Relaxed structures from a DFT study of Ni on Si's site at the C core of the basal 90° Shockley partial in SiC (P63mc)

They can include metastable forms and reference structures, such as a clean host or a free molecule. Learned potentials proposed many of the starting structures, and made any amorphous part.

The defect in the dipole's cell (C448NiSi447, net moment 2 μB), relaxed in r2SCAN:
896
Lattice="19.5527 -20.1928 -1.5565 17.7566 20.1928 1.5522 0 0 12.3107" pbc="T T T"
Si 9.01 -2.368 -0.18
C 8.895 -5.503 -0.062
C 17.579 -17.965 -0.013
Si 19.369 -17.341 -0.008
C 19.454 -15.448 -0.009
Si 15.938 -14.796 -0.011
Si 21.242 -14.821 -0.01
C 15.97 -12.906 -0.011
C 21.283 -12.919 -0.012
Si 14.205 -12.277 -0.012
Si 19.511 -12.287 -0.011
Si 24.851 -12.305 -0.018
C 14.205 -10.405 -0.013
C 19.521 -10.396 -0.011
C 24.865 -10.394 -0.013
Si 12.43 -9.794 -0.015
Si 17.743 -9.767 -0.011
Si 23.083 -9.753 -0.011
Si 28.433 -9.759 -0.015
C 12.413 -7.921 -0.02
C 17.722 -7.874 -0.011
C 23.076 -7.842 -0.009
C 28.443 -7.829 -0.008
Si 8.885 -7.354 -0.035
Si 14.174 -7.29 -0.014
Si 19.49 -7.241 -0.01
Si 24.858 -7.196 -0.008
Si 30.236 -7.205 -0.016
C 14.135 -5.415 -0.011
C 19.437 -5.351 -0.009
C 24.83 -5.284 -0.003
C 30.263 -5.287 -0.021
Si 10.652 -4.895 -0.024
Si 5.418 -4.806 -0.021
Si 15.877 -4.752 -0.008
Si 21.202 -4.705 -0.009
Si 32.084 -4.689 -0.011
Si 26.62 -4.617 0.031
C 10.673 -3.068 -0.019
C 5.506 -2.916 -0.016
C 15.776 -2.861 -0.002
C 21.085 -2.81 -0.012
C 32.166 -2.783 -0.016
Si 13.99 -2.261 0.002
Si 3.801 -2.234 0.012
Si 19.265 -2.198 -0.007
Si 24.641 -2.115 0.012
Si 30.377 -2.107 -0.029
C 13.762 -0.375 0.024
C 19.051 -0.313 -0.004
C 36.015 -0.303 -0.005
C 26.564 -2.683 0.091
C 4.068 -0.342 0.072
Si 11.939 0.205 0.071
Si 5.942 0.256 0.115
Si 27.168 0.537 0.371
Ni 9.305 0.192 1.12
C 8.101 -3.011 1.366
Si 25.076 0.535 1.403
C 20.231 -17.979 1.534
Si 22.037 -17.359 1.538
C 22.118 -15.463 1.531
C 16.806 -15.433 1.527
Si 18.583 -14.808 1.528
Si 23.917 -14.845 1.525
C 13.325 -12.884 1.528
C 18.623 -12.912 1.527
C 23.952 -12.934 1.524
Si 16.856 -12.283 1.527
Si 22.177 -12.292 1.527
C 11.549 -10.413 1.526
C 16.86 -10.4 1.526
C 22.19 -10.392 1.528
C 27.539 -10.405 1.524
Si 9.773 -9.809 1.523
Si 15.085 -9.78 1.527
Si 20.408 -9.761 1.528
Si 25.76 -9.751 1.526
C 9.766 -7.945 1.511
C 15.065 -7.898 1.525
C 20.392 -7.861 1.529
C 25.763 -7.829 1.53
Si 11.532 -7.331 1.525
Si 16.825 -7.259 1.528
Si 22.167 -7.224 1.529
Si 27.55 -7.186 1.535
C 11.513 -5.472 1.527
C 6.268 -5.447 1.515
C 16.774 -5.374 1.53
C 22.119 -5.329 1.531
C 27.558 -5.266 1.547
Si 8.043 -4.869 1.459
Si 13.249 -4.8 1.528
Si 18.527 -4.727 1.53
Si 23.892 -4.674 1.533
Si 29.386 -4.655 1.533
C 2.898 -2.867 1.541
C 13.18 -2.918 1.539
C 18.412 -2.834 1.532
C 23.775 -2.78 1.535
C 29.456 -2.758 1.533
Si 6.403 -2.347 1.521
Si 11.408 -2.343 1.524
Si 16.609 -2.219 1.539
Si 21.937 -2.174 1.532
Si 33.121 -2.173 1.527
C 21.69 -0.292 1.529
C 33.363 -0.281 1.501
Si 19.889 0.328 1.538
Si 35.164 0.336 1.524
Si 29.927 0.394 1.524
C 8.892 2.156 1.455
C 14.371 2.171 1.548
C 19.721 2.22 1.54
Si 10.703 2.718 1.524
Si 5.175 2.805 1.549
Si 16.143 2.817 1.544
Si 21.465 2.865 1.539
Si 31.857 2.893 1.544
C 10.674 4.646 1.533
C 5.245 4.703 1.539
C 16.061 4.709 1.542
C 21.392 4.75 1.544
C 31.92 4.779 1.543
Si 7.053 5.316 1.514
Si 12.456 5.305 1.54
Si 17.832 5.353 1.542
Si 28.424 5.457 1.548
C 7.075 7.237 1.529
C 12.439 7.221 1.541
C 17.795 7.249 1.543
C 23.117 7.283 1.547
C 28.424 7.321 1.542
Si 10.652 7.853 1.538
Si 16.009 7.867 1.543
Si 21.34 7.888 1.544
Si 26.649 7.915 1.548
C 10.657 9.773 1.542
C 16.006 9.763 1.544
C 21.329 9.767 1.542
C 26.643 9.776 1.538
Si 14.229 10.401 1.544
Si 19.558 10.397 1.543
Si 24.868 10.384 1.54
C 14.253 12.308 1.547
C 19.575 12.289 1.544
C 24.868 12.252 1.535
Si 16.042 12.929 1.547
Si 21.351 12.902 1.542
C 16.1 14.824 1.549
C 21.397 14.786 1.543
Si 17.896 15.451 1.549
Si 27.662 -2.092 1.607
C 11.131 -0.497 1.581
C 1.353 -0.315 1.551
C 16.382 -0.334 1.554
Si 3.16 0.308 1.566
Si 14.553 0.278 1.576
C 3.35 2.199 1.553
C 30.082 2.288 1.558
C 24.908 2.387 1.551
Si 26.66 2.991 1.602
C 26.663 4.846 1.573
Si 23.144 5.404 1.551
C 18.011 17.347 1.556
Si 16.261 17.995 1.552
C 28.156 -0.239 1.737
C 6.814 -0.503 1.763
C 8.267 -0.5 2.535
Si 8.84 -2.348 2.913
Si 8.884 -7.342 3.045
C 8.883 -5.481 3.021
Si 24.682 -2.118 3.044
C 24.408 -0.236 3
C 30.821 -0.249 3.014
Si 22.551 0.361 3.048
Si 7.922 2.749 2.987
C 7.942 4.666 3.043
C 17.575 -17.964 3.066
Si 19.365 -17.34 3.07
C 19.451 -15.448 3.068
Si 15.948 -14.783 3.067
Si 21.239 -14.82 3.068
C 15.976 -12.899 3.067
C 21.281 -12.918 3.066
Si 14.208 -12.28 3.068
Si 19.51 -12.287 3.067
Si 24.852 -12.305 3.061
C 14.207 -10.407 3.066
C 19.52 -10.396 3.067
C 24.865 -10.394 3.065
Si 12.432 -9.799 3.064
Si 17.742 -9.768 3.067
Si 23.084 -9.753 3.066
Si 28.433 -9.757 3.066
C 12.42 -7.931 3.059
C 17.721 -7.876 3.067
C 23.076 -7.843 3.068
C 28.443 -7.828 3.075
Si 14.176 -7.29 3.063
Si 19.489 -7.242 3.068
Si 24.859 -7.197 3.069
Si 30.236 -7.205 3.076
C 14.137 -5.415 3.065
C 19.435 -5.352 3.07
C 24.832 -5.287 3.069
C 30.265 -5.288 3.084
Si 5.419 -4.809 3.062
Si 10.625 -4.844 3.052
Si 15.876 -4.75 3.069
Si 21.199 -4.707 3.069
Si 32.091 -4.697 3.074
Si 26.623 -4.619 3.076
C 10.588 -2.957 3.061
C 5.513 -2.926 3.066
C 15.771 -2.857 3.076
C 21.079 -2.815 3.069
C 32.186 -2.802 3.079
C 26.572 -2.687 3.078
Si 13.979 -2.254 3.081
Si 3.798 -2.242 3.077
Si 19.262 -2.199 3.072
Si 30.415 -2.111 3.07
C 13.681 -0.374 3.129
C 3.994 -0.344 3.103
C 19.041 -0.315 3.07
C 36.005 -0.302 3.075
Si 0.508 0.323 3.092
Si 5.788 0.264 3.149
Si 17.239 0.309 3.081
Si 32.565 0.36 3.052
C 6.059 2.149 3.076
C 11.64 2.102 3.083
C 17.064 2.202 3.079
C 22.351 2.247 3.08
C 32.71 2.254 3.077
C 27.525 2.376 3.148
Si 13.435 2.771 3.085
Si 18.819 2.842 3.077
Si 24.068 2.93 3.1
Si 34.485 2.87 3.077
Si 29.275 2.998 3.093
C 13.367 4.673 3.08
C 18.736 4.73 3.08
C 24.028 4.801 3.1
C 29.298 4.85 3.083
Si 9.753 5.28 3.066
Si 15.148 5.33 3.081
Si 20.496 5.374 3.082
Si 25.78 5.444 3.107
Si 31.069 5.435 3.082
C 9.756 7.211 3.077
C 15.118 7.235 3.082
C 20.461 7.263 3.082
C 25.768 7.311 3.091
Si 7.976 7.867 3.072
Si 13.329 7.857 3.081
Si 18.68 7.878 3.081
Si 23.992 7.904 3.085
Si 29.309 7.916 3.082
C 13.331 9.766 3.083
C 18.672 9.766 3.082
C 23.983 9.771 3.079
Si 11.553 10.419 3.082
Si 16.898 10.398 3.082
Si 22.212 10.393 3.081
C 11.57 12.344 3.085
C 16.921 12.298 3.084
C 22.221 12.275 3.08
Si 18.703 12.919 3.084
Si 23.995 12.873 3.073
Si 13.368 12.951 3.084
C 18.759 14.81 3.086
C 13.415 14.852 3.085
Si 20.545 15.431 3.084
Si 15.226 15.467 3.087
C 15.333 17.366 3.088
Si 18.918 17.981 3.094
Si 11.772 0.198 3.166
Si 27.875 0.564 3.443
Si 8.346 0.248 4.326
C 8.067 -3.001 4.496
Si 29.97 0.539 4.472
C 8.784 2.102 4.518
C 20.23 -17.978 4.608
Si 22.035 -17.357 4.613
C 22.116 -15.462 4.606
C 16.803 -15.435 4.606
Si 18.582 -14.81 4.608
Si 23.915 -14.843 4.601
C 13.322 -12.892 4.607
C 18.622 -12.913 4.606
C 23.951 -12.933 4.6
Si 16.856 -12.282 4.607
Si 22.177 -12.292 4.604
C 11.55 -10.413 4.603
C 16.86 -10.399 4.606
C 22.19 -10.392 4.605
C 27.539 -10.405 4.602
Si 9.773 -9.81 4.598
Si 15.085 -9.778 4.605
Si 20.409 -9.76 4.606
Si 25.76 -9.75 4.604
C 9.767 -7.947 4.584
C 15.064 -7.895 4.604
C 20.393 -7.859 4.606
C 25.761 -7.827 4.608
Si 11.531 -7.328 4.59
Si 16.825 -7.258 4.606
Si 22.17 -7.221 4.607
Si 27.545 -7.176 4.614
C 6.262 -5.457 4.596
C 11.513 -5.466 4.584
C 16.774 -5.374 4.608
C 22.126 -5.324 4.608
C 27.536 -5.242 4.626
Si 8.027 -4.865 4.556
Si 13.252 -4.804 4.602
Si 18.527 -4.727 4.608
Si 23.904 -4.667 4.606
Si 29.341 -4.604 4.609
C 2.901 -2.861 4.618
C 13.187 -2.924 4.612
C 18.411 -2.834 4.611
C 23.809 -2.765 4.598
C 29.339 -2.63 4.605
Si 11.421 -2.372 4.625
Si 6.387 -2.291 4.609
Si 16.611 -2.219 4.613
Si 21.949 -2.172 4.601
Si 33.132 -2.174 4.609
C 1.369 -0.315 4.638
C 16.398 -0.333 4.618
C 21.69 -0.292 4.578
C 33.364 -0.282 4.607
Si 14.583 0.283 4.63
Si 19.888 0.328 4.599
Si 35.162 0.337 4.617
Si 25.116 0.387 4.599
C 3.365 2.193 4.637
C 14.388 2.176 4.618
C 19.716 2.22 4.615
C 24.955 2.285 4.632
C 30.14 2.39 4.621
Si 10.675 2.685 4.599
Si 5.194 2.793 4.635
Si 16.153 2.821 4.617
Si 21.458 2.865 4.616
Si 31.891 2.935 4.618
C 10.65 4.62 4.612
C 5.251 4.696 4.621
C 16.066 4.712 4.618
C 21.39 4.751 4.62
C 26.66 4.833 4.649
C 31.94 4.807 4.619
Si 7.057 5.31 4.597
Si 12.447 5.294 4.616
Si 17.835 5.355 4.619
Si 23.137 5.417 4.627
Si 28.424 5.446 4.631
C 7.076 7.233 4.61
C 12.433 7.215 4.618
C 17.797 7.251 4.62
C 23.113 7.291 4.624
C 28.424 7.314 4.623
Si 10.651 7.856 4.615
Si 16.011 7.869 4.619
Si 21.337 7.891 4.621
Si 26.65 7.913 4.626
C 10.657 9.775 4.62
C 16.007 9.765 4.62
C 21.328 9.769 4.619
C 26.643 9.774 4.616
Si 14.229 10.404 4.621
Si 19.557 10.398 4.621
Si 24.869 10.385 4.617
C 14.253 12.312 4.623
C 19.575 12.289 4.622
C 24.869 12.256 4.612
Si 16.043 12.93 4.623
Si 21.35 12.902 4.62
C 16.1 14.825 4.625
C 21.397 14.785 4.62
Si 17.896 15.452 4.626
C 18.01 17.351 4.631
Si 16.258 17.995 4.629
Si 27.38 -2.063 4.674
C 6.598 -0.392 4.694
Si 3.189 0.302 4.664
Si 26.666 2.972 4.675
C 11.018 -0.542 4.831
C 26.892 -0.232 4.798
C 9.486 -0.552 5.519
Si 8.979 -2.383 5.974
C 17.579 -17.965 6.142
Si 19.369 -17.342 6.147
C 19.453 -15.449 6.146
Si 15.938 -14.796 6.145
Si 21.241 -14.822 6.146
C 15.97 -12.907 6.144
C 21.282 -12.919 6.144
Si 14.205 -12.278 6.144
Si 19.511 -12.287 6.144
Si 24.851 -12.305 6.138
C 14.205 -10.405 6.143
C 19.521 -10.396 6.144
C 24.865 -10.394 6.143
Si 12.43 -9.794 6.141
Si 17.743 -9.766 6.144
Si 23.083 -9.753 6.144
Si 28.433 -9.758 6.141
C 12.414 -7.921 6.136
C 17.722 -7.874 6.144
C 23.076 -7.842 6.146
C 28.443 -7.828 6.147
Si 8.885 -7.353 6.12
Si 14.173 -7.287 6.142
Si 19.491 -7.241 6.145
Si 24.858 -7.196 6.147
Si 30.236 -7.204 6.139
C 8.893 -5.503 6.093
C 14.134 -5.41 6.145
C 19.438 -5.351 6.146
C 30.263 -5.287 6.135
Si 10.648 -4.89 6.135
Si 5.413 -4.81 6.133
Si 15.877 -4.751 6.147
Si 21.202 -4.705 6.146
Si 32.084 -4.689 6.144
C 10.656 -3.059 6.145
C 5.497 -2.923 6.134
C 21.086 -2.81 6.143
C 32.167 -2.783 6.139
Si 19.266 -2.198 6.147
Si 30.377 -2.108 6.127
C 19.053 -0.313 6.149
C 24.231 -0.26 6.103
C 36.017 -0.303 6.149
C 30.644 -0.216 6.079
Si 22.486 0.351 6.128
Si 32.499 0.37 6.124
C 11.683 2.12 6.14
Si 7.948 2.737 6.102
C 7.952 4.656 6.133
Si 9.756 5.286 6.147
C 24.83 -5.284 6.152
Si 26.62 -4.616 6.186
C 15.777 -2.86 6.154
C 26.564 -2.683 6.247
Si 13.992 -2.257 6.155
Si 3.796 -2.235 6.165
Si 24.641 -2.115 6.167
C 13.783 -0.37 6.176
C 4.057 -0.342 6.226
Si 11.99 0.226 6.214
Si 0.505 0.323 6.166
Si 17.237 0.31 6.16
C 6.094 2.148 6.189
C 17.062 2.202 6.159
C 22.342 2.246 6.151
C 32.698 2.256 6.155
C 27.513 2.354 6.227
Si 13.46 2.792 6.15
Si 18.82 2.84 6.157
Si 24.062 2.934 6.154
Si 29.267 2.946 6.176
Si 34.481 2.867 6.158
C 13.378 4.687 6.155
C 18.737 4.728 6.158
C 24.025 4.803 6.158
C 29.291 4.819 6.169
Si 15.156 5.337 6.156
Si 20.497 5.373 6.16
Si 25.78 5.442 6.181
Si 31.062 5.423 6.16
C 9.757 7.214 6.154
C 15.121 7.239 6.158
C 20.461 7.262 6.16
C 25.767 7.309 6.167
Si 7.976 7.869 6.15
Si 13.332 7.859 6.156
Si 18.681 7.878 6.159
Si 23.992 7.903 6.163
Si 29.309 7.918 6.159
C 13.333 9.765 6.158
C 18.672 9.766 6.159
C 23.983 9.771 6.157
Si 11.555 10.415 6.159
Si 16.898 10.399 6.16
Si 22.211 10.392 6.158
C 11.576 12.333 6.163
C 16.921 12.298 6.162
C 22.22 12.272 6.157
Si 13.371 12.948 6.164
Si 18.702 12.92 6.161
Si 23.994 12.868 6.152
C 13.421 14.848 6.167
C 18.759 14.811 6.163
Si 20.545 15.433 6.162
Si 15.229 15.466 6.166
C 15.34 17.364 6.169
Si 18.921 17.982 6.173
Si 5.929 0.251 6.283
Si 27.168 0.537 6.527
Si 9.412 0.21 7.352
C 8.076 -3.025 7.52
Si 8.034 -4.874 7.613
Si 25.076 0.535 7.559
C 8.966 2.102 7.574
C 20.23 -17.979 7.689
Si 22.037 -17.36 7.693
C 22.117 -15.464 7.686
C 16.805 -15.433 7.683
Si 18.583 -14.808 7.683
Si 23.916 -14.847 7.68
C 13.325 -12.885 7.683
C 18.623 -12.913 7.683
C 23.951 -12.935 7.679
Si 16.856 -12.283 7.682
Si 22.177 -12.293 7.682
C 11.549 -10.413 7.681
C 16.86 -10.4 7.682
C 22.19 -10.392 7.683
C 27.54 -10.405 7.679
Si 9.773 -9.808 7.679
Si 15.085 -9.78 7.681
Si 20.408 -9.761 7.683
Si 25.76 -9.751 7.681
C 9.766 -7.943 7.666
C 15.065 -7.897 7.679
C 20.392 -7.861 7.684
C 25.763 -7.829 7.685
Si 11.532 -7.329 7.68
Si 16.826 -7.259 7.683
Si 22.168 -7.224 7.685
Si 27.55 -7.186 7.691
C 6.261 -5.454 7.67
C 11.513 -5.468 7.682
C 16.775 -5.374 7.685
C 22.119 -5.329 7.686
C 27.558 -5.266 7.702
Si 13.246 -4.791 7.682
Si 18.529 -4.727 7.685
Si 23.892 -4.674 7.689
Si 29.386 -4.655 7.688
C 2.896 -2.869 7.697
C 13.173 -2.901 7.693
C 18.415 -2.834 7.687
C 23.775 -2.78 7.69
C 29.456 -2.758 7.688
Si 6.377 -2.356 7.679
Si 11.402 -2.314 7.677
Si 16.614 -2.218 7.693
Si 21.937 -2.174 7.687
Si 33.121 -2.173 7.682
C 11.159 -0.424 7.736
C 1.349 -0.316 7.707
C 16.393 -0.333 7.708
C 21.689 -0.292 7.684
C 33.364 -0.281 7.656
Si 3.155 0.305 7.724
Si 14.575 0.283 7.73
Si 19.889 0.328 7.693
Si 35.165 0.336 7.679
Si 29.927 0.394 7.679
C 3.351 2.197 7.708
C 14.378 2.176 7.702
C 19.72 2.22 7.696
C 30.082 2.288 7.713
C 24.908 2.387 7.706
Si 5.178 2.802 7.704
Si 10.752 2.759 7.672
Si 16.149 2.82 7.699
Si 21.464 2.865 7.694
Si 31.857 2.893 7.699
C 5.245 4.702 7.695
C 10.685 4.662 7.688
C 16.064 4.712 7.697
C 21.392 4.75 7.7
C 26.662 4.846 7.729
C 31.92 4.778 7.698
Si 7.053 5.315 7.669
Si 12.467 5.316 7.695
Si 17.834 5.355 7.697
Si 23.143 5.404 7.706
Si 28.424 5.457 7.703
C 7.075 7.236 7.686
C 12.442 7.227 7.696
C 17.796 7.251 7.698
C 23.116 7.283 7.702
C 28.424 7.321 7.698
Si 10.653 7.856 7.694
Si 16.011 7.869 7.698
Si 21.34 7.888 7.699
Si 26.649 7.915 7.703
C 10.658 9.774 7.698
C 16.007 9.764 7.699
C 21.329 9.766 7.697
C 26.643 9.776 7.693
Si 14.229 10.402 7.699
Si 19.558 10.397 7.698
Si 24.867 10.384 7.695
C 14.253 12.309 7.702
C 19.574 12.288 7.699
C 24.867 12.252 7.69
Si 16.043 12.93 7.702
Si 21.349 12.9 7.697
C 16.1 14.824 7.704
C 21.394 14.783 7.698
Si 17.897 15.451 7.704
C 18.012 17.348 7.71
Si 16.262 17.995 7.707
Si 27.662 -2.092 7.763
Si 26.66 2.991 7.757
C 6.742 -0.518 7.906
C 28.156 -0.239 7.892
C 8.265 -0.519 8.601
Si 8.815 -2.348 9.062
Si 7.939 2.726 9.133
C 17.574 -17.965 9.221
Si 19.365 -17.34 9.225
C 19.451 -15.448 9.223
Si 15.948 -14.783 9.223
Si 21.239 -14.82 9.223
C 15.976 -12.899 9.222
C 21.281 -12.919 9.221
Si 14.208 -12.28 9.223
Si 19.51 -12.287 9.222
Si 24.853 -12.307 9.215
C 14.207 -10.407 9.221
C 19.52 -10.396 9.222
C 24.866 -10.396 9.22
Si 12.433 -9.798 9.219
Si 17.742 -9.768 9.222
Si 23.084 -9.754 9.222
Si 28.433 -9.758 9.221
C 12.42 -7.931 9.213
C 17.721 -7.876 9.222
C 23.077 -7.843 9.223
C 28.443 -7.829 9.23
Si 8.884 -7.34 9.201
Si 14.176 -7.289 9.216
Si 19.49 -7.242 9.223
Si 24.859 -7.197 9.224
Si 30.236 -7.205 9.231
C 8.881 -5.479 9.176
C 14.138 -5.413 9.215
C 19.436 -5.352 9.225
C 24.832 -5.287 9.224
C 30.265 -5.288 9.24
Si 5.415 -4.815 9.22
Si 10.622 -4.835 9.2
Si 15.878 -4.75 9.223
Si 21.2 -4.707 9.225
Si 32.091 -4.697 9.23
Si 26.623 -4.619 9.231
C 5.505 -2.936 9.229
C 10.58 -2.942 9.204
C 15.777 -2.857 9.228
C 21.08 -2.815 9.225
C 32.186 -2.802 9.234
C 26.572 -2.687 9.234
Si 13.989 -2.252 9.233
Si 3.792 -2.246 9.237
Si 19.263 -2.199 9.228
Si 24.682 -2.118 9.199
Si 30.415 -2.111 9.225
C 19.042 -0.316 9.227
C 36.005 -0.302 9.231
C 24.407 -0.236 9.156
C 30.821 -0.249 9.17
Si 0.507 0.322 9.249
Si 17.241 0.31 9.239
Si 22.55 0.36 9.203
Si 32.565 0.36 9.207
C 6.066 2.134 9.226
C 11.659 2.116 9.241
C 17.064 2.203 9.237
C 22.35 2.247 9.236
C 32.71 2.254 9.232
Si 13.449 2.781 9.244
Si 18.819 2.843 9.233
Si 34.485 2.87 9.232
Si 29.275 2.998 9.248
C 7.95 4.647 9.185
C 13.373 4.68 9.236
C 18.736 4.73 9.236
C 29.298 4.85 9.238
Si 9.757 5.28 9.223
Si 15.153 5.334 9.237
Si 20.496 5.374 9.237
Si 31.069 5.434 9.237
C 9.756 7.21 9.232
C 15.12 7.238 9.237
C 20.461 7.263 9.238
C 25.768 7.311 9.246
Si 7.977 7.867 9.227
Si 13.331 7.86 9.238
Si 18.681 7.878 9.237
Si 23.992 7.904 9.241
Si 29.309 7.917 9.237
C 13.332 9.767 9.239
C 18.672 9.765 9.237
C 23.983 9.771 9.235
Si 11.553 10.42 9.238
Si 16.898 10.399 9.238
Si 22.211 10.391 9.236
C 11.57 12.344 9.241
C 16.921 12.297 9.24
C 22.219 12.272 9.235
Si 18.702 12.919 9.239
Si 23.992 12.87 9.228
Si 13.368 12.951 9.24
C 18.758 14.809 9.242
C 13.415 14.852 9.241
Si 20.544 15.429 9.24
Si 15.226 15.467 9.242
C 15.333 17.366 9.244
C 13.711 -0.37 9.283
C 3.979 -0.347 9.267
Si 5.77 0.243 9.302
Si 11.846 0.213 9.319
C 27.525 2.376 9.304
Si 24.067 2.93 9.256
C 24.027 4.801 9.256
Si 25.78 5.444 9.262
Si 18.917 17.98 9.25
Si 27.875 0.564 9.598
Si 8.347 0.226 10.41
Si 29.97 0.539 10.628
C 9.767 -7.946 10.739
Si 11.531 -7.328 10.742
C 11.513 -5.464 10.733
Si 8.03 -4.863 10.714
C 8.071 -2.996 10.658
C 21.69 -0.292 10.734
C 8.788 2.088 10.669
Si 7.059 5.301 10.746
C 20.23 -17.977 10.763
Si 22.035 -17.356 10.767
C 22.117 -15.461 10.76
C 16.803 -15.435 10.762
Si 18.582 -14.809 10.763
Si 23.917 -14.845 10.754
C 13.322 -12.891 10.762
C 18.622 -12.913 10.762
C 23.952 -12.934 10.754
Si 16.856 -12.282 10.762
Si 22.177 -12.293 10.759
C 11.549 -10.413 10.758
C 16.86 -10.399 10.762
C 22.19 -10.392 10.76
C 27.538 -10.407 10.756
Si 9.773 -9.809 10.754
Si 15.085 -9.778 10.759
Si 20.409 -9.76 10.761
Si 25.76 -9.751 10.759
C 15.064 -7.896 10.758
C 20.393 -7.859 10.762
C 25.761 -7.827 10.764
Si 16.825 -7.258 10.761
Si 22.17 -7.221 10.762
Si 27.545 -7.177 10.769
C 6.264 -5.457 10.753
C 16.774 -5.374 10.763
C 22.126 -5.324 10.763
C 27.536 -5.242 10.781
Si 13.257 -4.809 10.755
Si 18.527 -4.727 10.764
Si 23.904 -4.667 10.762
Si 29.341 -4.604 10.765
C 2.9 -2.862 10.778
C 13.2 -2.932 10.761
C 18.412 -2.835 10.767
C 23.809 -2.765 10.754
C 29.339 -2.63 10.761
Si 11.44 -2.388 10.767
Si 6.389 -2.294 10.764
Si 16.612 -2.219 10.77
Si 21.949 -2.172 10.757
Si 33.131 -2.174 10.764
Si 27.38 -2.063 10.829
C 6.614 -0.399 10.845
C 1.365 -0.316 10.798
C 16.399 -0.334 10.778
C 33.364 -0.282 10.762
Si 3.184 0.301 10.823
Si 14.585 0.282 10.795
Si 19.888 0.327 10.756
Si 35.162 0.337 10.773
Si 25.116 0.387 10.754
C 3.364 2.192 10.79
C 14.387 2.175 10.78
C 19.715 2.22 10.771
C 24.955 2.285 10.787
C 30.14 2.39 10.777
Si 10.677 2.68 10.758
Si 5.195 2.786 10.784
Si 16.152 2.821 10.777
Si 21.458 2.865 10.772
Si 31.891 2.935 10.773
Si 26.666 2.972 10.831
C 10.65 4.617 10.767
C 5.252 4.691 10.773
C 16.066 4.711 10.775
C 21.39 4.751 10.776
C 26.66 4.833 10.804
C 31.94 4.807 10.774
Si 12.447 5.292 10.773
Si 17.835 5.355 10.775
Si 23.137 5.417 10.782
Si 28.424 5.446 10.786
C 7.077 7.228 10.761
C 12.433 7.214 10.773
C 17.796 7.251 10.776
C 23.113 7.291 10.779
C 28.424 7.314 10.778
Si 10.65 7.854 10.772
Si 16.011 7.868 10.776
Si 21.337 7.891 10.777
Si 26.65 7.914 10.782
C 10.657 9.773 10.775
C 16.007 9.764 10.777
C 21.327 9.768 10.775
C 26.643 9.774 10.771
Si 14.229 10.403 10.777
Si 19.557 10.397 10.776
Si 24.869 10.385 10.772
C 14.253 12.311 10.779
C 19.573 12.288 10.777
C 24.869 12.256 10.767
Si 16.042 12.93 10.779
Si 21.349 12.9 10.775
C 16.099 14.825 10.781
C 21.394 14.781 10.777
Si 17.896 15.452 10.782
C 18.01 17.35 10.788
Si 16.258 17.995 10.785
C 11.057 -0.554 10.926
C 26.892 -0.232 10.954
C 9.584 -0.6 11.476
C 30.644 -0.216 12.235
C 24.231 -0.26 12.258
Si 0.503 0.324 12.323
Si 17.235 0.309 12.32
Si 22.487 0.351 12.284
Si 32.498 0.371 12.28
C 6.083 2.145 12.341
C 11.662 2.102 12.302
C 17.062 2.201 12.317
C 22.342 2.246 12.306
C 32.698 2.256 12.311
Si 7.932 2.722 12.264
Si 13.444 2.781 12.311
Si 18.819 2.84 12.313
Si 24.062 2.934 12.309
Si 29.267 2.946 12.331
Si 34.481 2.867 12.314
C 7.948 4.654 12.282
C 13.371 4.679 12.312
C 18.736 4.728 12.314
C 24.025 4.803 12.314
C 29.292 4.819 12.324
Si 9.753 5.278 12.304
Si 15.151 5.332 12.312
Si 20.496 5.372 12.316
Si 25.78 5.442 12.336
Si 31.062 5.423 12.315
C 9.756 7.21 12.309
C 15.119 7.236 12.313
C 20.461 7.262 12.316
C 25.768 7.309 12.322
Si 7.976 7.865 12.303
Si 13.33 7.856 12.312
Si 18.68 7.877 12.315
Si 23.992 7.903 12.318
Si 29.309 7.918 12.315
C 13.333 9.763 12.314
C 18.672 9.765 12.315
C 23.984 9.771 12.312
Si 11.555 10.414 12.315
Si 16.898 10.398 12.316
Si 22.212 10.392 12.314
C 11.576 12.333 12.319
C 16.921 12.298 12.318
C 22.22 12.273 12.313
Si 13.371 12.948 12.32
Si 18.702 12.919 12.317
Si 23.995 12.869 12.308
C 13.421 14.848 12.323
C 18.759 14.81 12.32
Si 20.545 15.432 12.319
Si 15.228 15.466 12.321
C 15.339 17.364 12.325
Si 18.92 17.981 12.331
C 27.513 2.354 12.382
